Relaxed structures from a DFT study of GaEt3 adsorbed on amorphous Al2O3 with 7.2 OH per nm²

They can include metastable forms and reference structures, such as a clean host or a free molecule. Learned potentials proposed many of the starting structures, and made any amorphous part.

A slab (Al36C6GaH29O61), relaxed in r2SCAN+rVV10 with the first 52 atoms held:
133
Lattice="10.3634 0 0 -0.0736 10.699 0 0 0 33" pbc="T T F"
H 0.559 4.656 5
H 9.607 0.713 5.199
H 5.632 10.403 5.731
O 0.467 5.129 5.829
O 9.748 10.666 5.761
H 9.216 6.821 6.071
O 5.081 10.394 6.52
H 5.85 3.325 6.611
H 1.074 0.032 6.696
O 8.667 6.339 6.703
O 9.895 2.857 6.856
O 7.309 9.059 6.923
O 7.394 1.112 7.008
O 5.21 2.731 7.013
O 2.407 3.369 7.13
Al 9.449 4.684 7.081
Al 1.776 5.05 7.104
O 2.843 6.349 7.106
Al 8.641 10.293 7.097
O 1.708 0.529 7.281
Al 1.059 2.227 7.485
Al 5.694 1.061 7.626
O 7.882 4.029 7.639
O 9.609 8.793 7.656
Al 5.698 9.097 7.78
Al 8.473 2.212 7.85
Al 8.071 7.673 7.858
O 3.776 9.044 8.201
Al 3.864 3.176 8.336
O 0.419 4.942 8.326
O 9.387 0.712 8.424
Al 3.141 7.388 8.432
O 4.031 1.361 8.509
O 6.329 7.542 8.528
Al 2.936 10.63 8.5
O 5.972 10.427 8.972
Al 6.879 4.149 9.114
O 0.801 2.328 9.245
O 5.134 4.168 9.174
Al 10.305 8.272 9.16
O 1.593 7.613 9.329
O 9.011 7.104 9.36
O 7.605 2.534 9.503
O 2.728 4.054 9.619
Al 0.226 0.58 9.739
O 4.096 6.629 9.674
Al 0.954 4.024 9.782
O 1.936 10.629 9.955
O 7.274 5.504 10.122
Al 5.875 6.843 10.183
O 9.971 9.604 10.252
Al 4.009 4.947 10.604
Al 5.889 10.115 10.64
Al 8.892 5.936 10.705
O 10.057 4.551 10.956
Al 8.013 1.818 11.09
Al 1.982 7.266 11.08
O 9.743 1.33 11.206
O 6.379 8.447 11.194
O 4.391 10.523 11.503
O 6.886 0.548 11.58
O 2.473 5.65 11.562
O 5.23 5.975 11.624
O 0.26 7.418 11.656
Al 2.553 10.404 11.684
O 4.511 3.568 11.767
Al 10.1 9.122 11.896
O 2.722 8.54 12.058
O 7.623 3.125 12.174
O 2.316 1.426 12.327
O 8.612 5.926 12.519
O 0.875 10.233 12.539
Al 0.395 1.219 12.708
Al 3.498 2.588 12.839
Al 6.008 3.338 12.778
Al 9.68 4.368 12.817
Al 7.068 8.503 12.877
Al 5.369 0.232 13.032
O 8.82 8.622 12.966
O 0.321 2.93 13.32
Al 2.271 5.357 13.305
Al 5.125 6.146 13.33
O 5.076 1.904 13.487
O 0.556 5.531 13.543
Al 9.948 7.042 13.468
H 1.257 3.257 13.649
O 2.64 3.751 13.798
O 6.487 7.146 13.806
O 6.634 9.991 13.796
O 9.391 0.948 13.907
O 6.038 4.715 13.916
O 3.477 6.591 13.863
Al 2.837 8.35 13.916
O 3.891 9.946 13.92
Al 7.633 5.622 14.111
O 0.957 8.081 14.188
O 8.653 4.125 14.343
Al 8.077 10.641 14.656
Al 9.159 2.509 14.891
O 8.851 6.727 14.945
H 0.638 8.673 14.884
H 3.904 10.214 14.857
O 7.638 1.519 15.417
H 8.589 7.57 15.371
H 2.533 1.007 15.55
O 2.969 8.497 15.729
O 8.686 9.399 15.709
H 5.097 0.672 15.892
H 6.968 1.712 16.075
H 3.344 2.447 16.15
H 2.446 7.824 16.174
O 10.157 2.464 16.28
H 4.788 6.467 16.343
C 3.113 1.406 16.393
H 6.233 8.563 16.381
H 0.403 3.168 16.497
H 8.86 9.596 16.632
C 4.357 0.565 16.698
H 6.352 6.166 17.107
H 2.424 1.408 17.241
C 5.418 6.74 17.196
C 5.655 8.248 17.257
Ga 4.002 9.354 17.291
H 0.876 8.361 17.509
H 0.979 10.119 17.485
H 4.863 0.986 17.579
H 4.911 6.37 18.091
H 6.275 8.493 18.128
C 1.131 9.238 18.115
C 2.564 9.163 18.66
H 0.387 9.277 18.918
H 2.692 8.238 19.233
H 2.712 9.974 19.383

A slab (Al36C6GaH29O61), relaxed in r2SCAN+rVV10 with the first 52 atoms held:
133
Lattice="10.3634 0 0 -0.0736 10.699 0 0 0 33" pbc="T T F"
H 0.559 4.656 5
H 9.607 0.713 5.199
H 5.632 10.403 5.731
O 0.467 5.129 5.829
O 9.748 10.666 5.761
H 9.216 6.821 6.071
O 5.081 10.394 6.52
H 5.85 3.325 6.611
H 1.074 0.032 6.696
O 8.667 6.339 6.703
O 9.895 2.857 6.856
O 7.309 9.059 6.923
O 7.394 1.112 7.008
O 5.21 2.731 7.013
O 2.407 3.369 7.13
Al 9.449 4.684 7.081
Al 1.776 5.05 7.104
O 2.843 6.349 7.106
Al 8.641 10.293 7.097
O 1.708 0.529 7.281
Al 1.059 2.227 7.485
Al 5.694 1.061 7.626
O 7.882 4.029 7.639
O 9.609 8.793 7.656
Al 5.698 9.097 7.78
Al 8.473 2.212 7.85
Al 8.071 7.673 7.858
O 3.776 9.044 8.201
Al 3.864 3.176 8.336
O 0.419 4.942 8.326
O 9.387 0.712 8.424
Al 3.141 7.388 8.432
O 4.031 1.361 8.509
O 6.329 7.542 8.528
Al 2.936 10.63 8.5
O 5.972 10.427 8.972
Al 6.879 4.149 9.114
O 0.801 2.328 9.245
O 5.134 4.168 9.174
Al 10.305 8.272 9.16
O 1.593 7.613 9.329
O 9.011 7.104 9.36
O 7.605 2.534 9.503
O 2.728 4.054 9.619
Al 0.226 0.58 9.739
O 4.096 6.629 9.674
Al 0.954 4.024 9.782
O 1.936 10.629 9.955
O 7.274 5.504 10.122
Al 5.875 6.843 10.183
O 9.971 9.604 10.252
Al 4.009 4.947 10.604
Al 5.889 10.115 10.639
Al 8.893 5.936 10.706
O 10.058 4.551 10.956
Al 8.013 1.818 11.09
Al 1.982 7.265 11.081
O 9.743 1.33 11.205
O 6.379 8.448 11.193
O 4.391 10.522 11.505
O 6.886 0.548 11.58
O 2.474 5.649 11.564
O 5.229 5.974 11.623
O 0.26 7.416 11.655
Al 2.553 10.402 11.684
O 4.511 3.566 11.767
Al 10.102 9.12 11.896
O 2.72 8.54 12.06
O 7.623 3.124 12.173
O 2.317 1.424 12.329
O 8.613 5.925 12.52
O 0.875 10.233 12.539
Al 0.397 1.22 12.707
Al 3.499 2.587 12.841
Al 6.008 3.337 12.778
Al 9.682 4.368 12.818
Al 7.07 8.504 12.876
Al 5.372 0.23 13.033
O 8.822 8.623 12.967
O 0.325 2.931 13.318
Al 2.273 5.356 13.307
Al 5.125 6.146 13.33
O 5.077 1.902 13.489
O 0.558 5.531 13.544
Al 9.947 7.04 13.469
H 1.259 3.257 13.649
O 2.643 3.75 13.802
O 6.49 7.145 13.801
O 6.639 9.991 13.796
O 9.393 0.951 13.904
O 6.038 4.715 13.915
O 3.478 6.593 13.864
Al 2.834 8.349 13.921
O 3.901 9.937 13.924
Al 7.633 5.62 14.112
O 0.952 8.083 14.189
O 8.654 4.124 14.342
Al 8.083 10.64 14.654
Al 9.162 2.508 14.892
O 8.85 6.725 14.945
H 0.62 8.696 14.861
H 3.914 10.202 14.862
O 7.645 1.515 15.421
H 8.59 7.567 15.372
H 2.532 0.915 15.621
O 2.956 8.506 15.735
O 8.711 9.402 15.703
H 5.11 0.65 15.918
H 6.973 1.707 16.079
H 3.313 2.371 16.224
H 2.374 7.889 16.187
H 6.241 8.483 16.218
O 10.163 2.464 16.279
H 4.787 6.386 16.296
C 3.114 1.32 16.459
H 0.418 3.16 16.49
H 8.835 9.589 16.636
C 4.387 0.511 16.735
H 6.407 6.088 16.939
C 5.483 6.664 17.095
C 5.723 8.172 17.131
H 2.44 1.296 17.318
Ga 4.076 9.279 17.278
H 4.894 0.933 17.615
H 1.034 9.901 17.648
H 1.005 8.139 17.681
H 5.047 6.298 18.028
H 6.399 8.421 17.959
C 1.262 9.029 18.269
C 2.727 9.019 18.724
H 0.566 9.037 19.114
H 2.932 8.099 19.281
H 2.88 9.833 19.442

A slab (Al36C6GaH29O61), relaxed in r2SCAN+rVV10 with the first 52 atoms held:
133
Lattice="10.3634 0 0 -0.0736 10.699 0 0 0 33" pbc="T T F"
H 0.559 4.656 5
H 9.607 0.713 5.199
H 5.632 10.403 5.731
O 0.467 5.129 5.829
O 9.748 10.666 5.761
H 9.216 6.821 6.071
O 5.081 10.394 6.52
H 5.85 3.325 6.611
H 1.074 0.032 6.696
O 8.667 6.339 6.703
O 9.895 2.857 6.856
O 7.309 9.059 6.923
O 7.394 1.112 7.008
O 5.21 2.731 7.013
O 2.407 3.369 7.13
Al 9.449 4.684 7.081
Al 1.776 5.05 7.104
O 2.843 6.349 7.106
Al 8.641 10.293 7.097
O 1.708 0.529 7.281
Al 1.059 2.227 7.485
Al 5.694 1.061 7.626
O 7.882 4.029 7.639
O 9.609 8.793 7.656
Al 5.698 9.097 7.78
Al 8.473 2.212 7.85
Al 8.071 7.673 7.858
O 3.776 9.044 8.201
Al 3.864 3.176 8.336
O 0.419 4.942 8.326
O 9.387 0.712 8.424
Al 3.141 7.388 8.432
O 4.031 1.361 8.509
O 6.329 7.542 8.528
Al 2.936 10.63 8.5
O 5.972 10.427 8.972
Al 6.879 4.149 9.114
O 0.801 2.328 9.245
O 5.134 4.168 9.174
Al 10.305 8.272 9.16
O 1.593 7.613 9.329
O 9.011 7.104 9.36
O 7.605 2.534 9.503
O 2.728 4.054 9.619
Al 0.226 0.58 9.739
O 4.096 6.629 9.674
Al 0.954 4.024 9.782
O 1.936 10.629 9.955
O 7.274 5.504 10.122
Al 5.875 6.843 10.183
O 9.971 9.604 10.252
Al 4.009 4.947 10.604
Al 5.898 10.112 10.635
Al 8.888 5.93 10.702
O 10.062 4.552 10.96
Al 8.01 1.819 11.09
Al 1.988 7.268 11.08
O 9.74 1.329 11.21
O 6.379 8.442 11.188
O 4.393 10.529 11.469
O 6.889 0.548 11.575
O 2.476 5.653 11.572
O 5.234 5.975 11.621
O 0.279 7.44 11.685
Al 2.559 10.409 11.705
O 4.501 3.58 11.775
Al 10.091 9.138 11.899
O 2.741 8.53 12.054
O 7.615 3.124 12.175
O 2.295 1.449 12.305
O 8.619 5.934 12.512
O 0.877 10.233 12.546
Al 0.384 1.212 12.716
Al 3.479 2.599 12.838
Al 6.002 3.34 12.782
Al 9.686 4.373 12.823
Al 7.061 8.505 12.871
Al 5.335 0.246 13.007
O 8.812 8.632 12.963
Al 2.27 5.363 13.315
Al 5.131 6.141 13.324
O 0.302 2.918 13.353
O 5.062 1.912 13.478
O 0.554 5.53 13.549
Al 9.967 7.058 13.472
H 1.242 3.25 13.676
O 2.625 3.753 13.813
O 6.488 7.146 13.806
O 6.57 9.982 13.772
O 3.746 10.063 13.834
O 9.36 0.926 13.913
O 6.044 4.719 13.92
O 3.494 6.585 13.88
Al 2.856 8.357 13.904
Al 7.645 5.634 14.096
O 1.011 8.068 14.22
O 8.65 4.137 14.338
H 3.605 10.455 14.717
Al 8.002 10.648 14.65
Al 9.125 2.504 14.874
O 8.856 6.752 14.938
H 0.812 8.364 15.118
H 8.562 7.6 15.34
H 2.216 1.162 15.441
O 7.567 1.549 15.366
H 3.962 1.273 15.7
O 3.17 8.507 15.703
O 8.412 9.371 15.746
H 7.014 1.7 16.134
C 3.009 1.036 16.192
H 3.235 7.663 16.156
O 10.055 2.453 16.31
H 0.309 3.143 16.545
H 8.865 9.57 16.57
H 0.364 9.848 16.622
H 5.819 9.676 16.736
H 2.799 3.102 16.897
H 0.936 7.363 17.04
Ga 2.803 9.959 17.137
C 2.8 2.082 17.298
C 0.903 9.509 17.518
H 5.653 0.514 17.573
C 5.635 10.127 17.716
H 1.85 1.927 17.814
C 0.607 8.042 17.837
H 3.593 2.03 18.05
H 9.907 7.832 17.993
C 4.338 9.603 18.337
H 6.521 9.928 18.33
H 0.54 10.153 18.326
H 4.423 8.527 18.531
H 1.129 7.727 18.744
H 4.17 10.066 19.314

A slab (Al36C6GaH29O61), relaxed in r2SCAN+rVV10 with the first 52 atoms held:
133
Lattice="10.3634 0 0 -0.0736 10.699 0 0 0 33" pbc="T T F"
H 0.559 4.656 5
H 9.607 0.713 5.199
H 5.632 10.403 5.731
O 0.467 5.129 5.829
O 9.748 10.666 5.761
H 9.216 6.821 6.071
O 5.081 10.394 6.52
H 5.85 3.325 6.611
H 1.074 0.032 6.696
O 8.667 6.339 6.703
O 9.895 2.857 6.856
O 7.309 9.059 6.923
O 7.394 1.112 7.008
O 5.21 2.731 7.013
O 2.407 3.369 7.13
Al 9.449 4.684 7.081
Al 1.776 5.05 7.104
O 2.843 6.349 7.106
Al 8.641 10.293 7.097
O 1.708 0.529 7.281
Al 1.059 2.227 7.485
Al 5.694 1.061 7.626
O 7.882 4.029 7.639
O 9.609 8.793 7.656
Al 5.698 9.097 7.78
Al 8.473 2.212 7.85
Al 8.071 7.673 7.858
O 3.776 9.044 8.201
Al 3.864 3.176 8.336
O 0.419 4.942 8.326
O 9.387 0.712 8.424
Al 3.141 7.388 8.432
O 4.031 1.361 8.509
O 6.329 7.542 8.528
Al 2.936 10.63 8.5
O 5.972 10.427 8.972
Al 6.879 4.149 9.114
O 0.801 2.328 9.245
O 5.134 4.168 9.174
Al 10.305 8.272 9.16
O 1.593 7.613 9.329
O 9.011 7.104 9.36
O 7.605 2.534 9.503
O 2.728 4.054 9.619
Al 0.226 0.58 9.739
O 4.096 6.629 9.674
Al 0.954 4.024 9.782
O 1.936 10.629 9.955
O 7.274 5.504 10.122
Al 5.875 6.843 10.183
O 9.971 9.604 10.252
Al 4.009 4.947 10.604
Al 5.888 10.118 10.642
Al 8.888 5.931 10.702
O 10.059 4.553 10.955
Al 8.013 1.816 11.09
Al 1.992 7.273 11.081
O 9.741 1.322 11.215
O 6.373 8.447 11.194
O 4.387 10.525 11.504
O 6.889 0.549 11.575
O 2.473 5.653 11.559
O 5.237 5.969 11.616
O 0.284 7.44 11.683
Al 2.548 10.404 11.691
O 4.512 3.572 11.774
Al 10.089 9.134 11.896
O 2.744 8.536 12.064
O 7.63 3.121 12.181
O 2.308 1.428 12.324
O 8.618 5.934 12.512
O 0.876 10.228 12.54
Al 0.387 1.208 12.724
Al 3.491 2.588 12.837
Al 6.013 3.33 12.785
Al 9.681 4.372 12.817
Al 7.065 8.508 12.877
Al 5.339 0.232 13.039
O 8.816 8.621 12.959
O 0.302 2.921 13.331
Al 2.266 5.353 13.299
Al 5.14 6.129 13.318
O 5.07 1.906 13.488
O 0.553 5.528 13.542
Al 9.971 7.059 13.472
H 1.244 3.25 13.657
O 2.619 3.745 13.789
O 6.488 7.144 13.806
O 6.599 9.988 13.787
O 9.389 0.925 13.946
O 6.054 4.712 13.919
O 3.5 6.558 13.858
Al 2.87 8.327 13.913
O 3.836 9.985 13.926
Al 7.65 5.637 14.1
O 1.02 8.066 14.219
O 8.658 4.145 14.345
Al 8.018 10.658 14.675
Al 9.143 2.516 14.88
O 8.859 6.76 14.941
H 3.882 10.206 14.873
H 0.838 8.348 15.126
H 2.763 1.373 15.335
H 8.559 7.607 15.341
O 7.576 1.571 15.359
O 3.179 8.358 15.718
O 8.424 9.396 15.785
H 3.851 2.567 16.034
H 6.949 1.758 16.061
H 3.318 7.479 16.079
H 4.971 0.288 16.23
C 3.269 1.669 16.262
O 10.125 2.494 16.282
H 0.735 10.348 16.309
H 9.113 9.564 16.437
H 0.193 3.29 16.589
C 4.096 0.528 16.856
H 2.461 1.957 16.938
H 0.548 8.797 17.168
C 0.972 9.812 17.24
Ga 2.954 9.591 17.348
H 5.436 7.737 17.361
H 4.543 0.852 17.805
C 5.282 8.146 18.366
H 5.848 9.08 18.401
C 0.346 10.55 18.428
H 9.62 10.652 18.357
H 0.812 0.867 18.503
H 3.258 7.425 18.687
C 3.798 8.38 18.669
H 5.755 7.455 19.071
H 0.562 10.037 19.369
H 3.686 8.793 19.676

A slab (Al36C6GaH29O61), relaxed in r2SCAN+rVV10 with the first 52 atoms held:
133
Lattice="10.3634 0 0 -0.0736 10.699 0 0 0 33" pbc="T T F"
H 0.559 4.656 5
H 9.607 0.713 5.199
H 5.632 10.403 5.731
O 0.467 5.129 5.829
O 9.748 10.666 5.761
H 9.216 6.821 6.071
O 5.081 10.394 6.52
H 5.85 3.325 6.611
H 1.074 0.032 6.696
O 8.667 6.339 6.703
O 9.895 2.857 6.856
O 7.309 9.059 6.923
O 7.394 1.112 7.008
O 5.21 2.731 7.013
O 2.407 3.369 7.13
Al 9.449 4.684 7.081
Al 1.776 5.05 7.104
O 2.843 6.349 7.106
Al 8.641 10.293 7.097
O 1.708 0.529 7.281
Al 1.059 2.227 7.485
Al 5.694 1.061 7.626
O 7.882 4.029 7.639
O 9.609 8.793 7.656
Al 5.698 9.097 7.78
Al 8.473 2.212 7.85
Al 8.071 7.673 7.858
O 3.776 9.044 8.201
Al 3.864 3.176 8.336
O 0.419 4.942 8.326
O 9.387 0.712 8.424
Al 3.141 7.388 8.432
O 4.031 1.361 8.509
O 6.329 7.542 8.528
Al 2.936 10.63 8.5
O 5.972 10.427 8.972
Al 6.879 4.149 9.114
O 0.801 2.328 9.245
O 5.134 4.168 9.174
Al 10.305 8.272 9.16
O 1.593 7.613 9.329
O 9.011 7.104 9.36
O 7.605 2.534 9.503
O 2.728 4.054 9.619
Al 0.226 0.58 9.739
O 4.096 6.629 9.674
Al 0.954 4.024 9.782
O 1.936 10.629 9.955
O 7.274 5.504 10.122
Al 5.875 6.843 10.183
O 9.971 9.604 10.252
Al 4.009 4.947 10.604
Al 5.893 10.121 10.64
Al 8.891 5.933 10.704
O 10.051 4.544 10.953
Al 8.022 1.816 11.086
Al 1.987 7.265 11.081
O 9.748 1.327 11.216
O 6.371 8.444 11.189
O 4.39 10.533 11.487
O 6.896 0.554 11.573
O 2.476 5.647 11.572
O 5.235 5.97 11.618
O 0.265 7.42 11.667
Al 2.555 10.401 11.697
O 4.516 3.565 11.757
Al 10.091 9.124 11.898
O 2.73 8.532 12.057
O 7.653 3.13 12.179
O 2.306 1.436 12.335
O 8.605 5.92 12.519
O 0.876 10.223 12.54
Al 0.39 1.198 12.725
Al 3.496 2.598 12.835
Al 6.02 3.334 12.76
Al 9.649 4.346 12.81
Al 7.059 8.494 12.868
Al 5.331 0.232 13.035
O 8.808 8.617 12.955
O 0.302 2.911 13.341
Al 2.264 5.358 13.315
Al 5.13 6.135 13.32
O 5.08 1.913 13.476
O 0.541 5.492 13.531
Al 9.96 7.029 13.455
H 1.206 3.242 13.684
O 2.684 3.765 13.838
O 6.487 7.138 13.813
O 6.592 9.973 13.775
O 9.375 0.92 13.93
O 6.042 4.706 13.907
O 3.496 6.575 13.877
Al 2.834 8.34 13.924
O 3.835 10.02 13.873
Al 7.638 5.628 14.126
O 0.988 8.026 14.178
O 8.645 4.128 14.36
Al 8.011 10.642 14.647
H 3.76 10.153 14.835
Al 9.104 2.491 14.89
O 8.869 6.746 14.939
H 0.916 8.177 15.131
O 7.541 1.544 15.331
H 8.584 7.594 15.342
O 2.932 8.619 15.692
H 2.991 1.631 15.773
H 5.219 2.818 15.761
O 8.436 9.407 15.791
H 6.846 1.775 15.953
H 1.36 4.682 16.123
H 5.003 6.692 16.066
H 3.482 8.065 16.244
O 10.06 2.401 16.305
H 6.859 4.921 16.445
H 8.999 9.651 16.529
H 4.203 0.61 16.57
C 3.671 1.568 16.628
H 0.16 3.167 16.643
C 4.617 2.764 16.675
Ga 3.793 4.554 16.805
C 5.069 6.067 16.963
C 1.859 4.817 17.09
H 1.732 6.995 17.098
C 6.521 5.648 17.195
H 7.212 6.495 17.184
H 3.037 1.512 17.515
H 5.32 2.682 17.516
H 1.54 3.978 17.721
C 1.439 6.146 17.719
H 4.73 6.711 17.785
H 0.355 6.202 17.859
H 6.648 5.142 18.155
H 1.9 6.295 18.699

The free adsorbate (C6GaH15), relaxed in r2SCAN+rVV10:
22
C6GaH15
Ga -0.246 -0.11 -0.313
C -2.045 -2.282 0.603
C -2.01 -0.978 -0.194
H -3.049 -2.714 0.649
H -1.388 -3.036 0.165
H -1.71 -2.132 1.632
H -2.706 -0.246 0.233
H -2.371 -1.139 -1.216
C 2.658 -0.284 0.25
C 1.308 -0.907 0.605
H 2.675 0.787 0.464
H 3.484 -0.738 0.804
H 2.884 -0.395 -0.813
H 1.313 -1.984 0.407
H 1.12 -0.824 1.683
C 0 2.762 -0.2
C -0.021 1.623 -1.231
H -0.936 2.817 0.362
H 0.805 2.635 0.528
H 0.145 3.738 -0.672
H 0.916 1.622 -1.795
H -0.826 1.785 -1.951
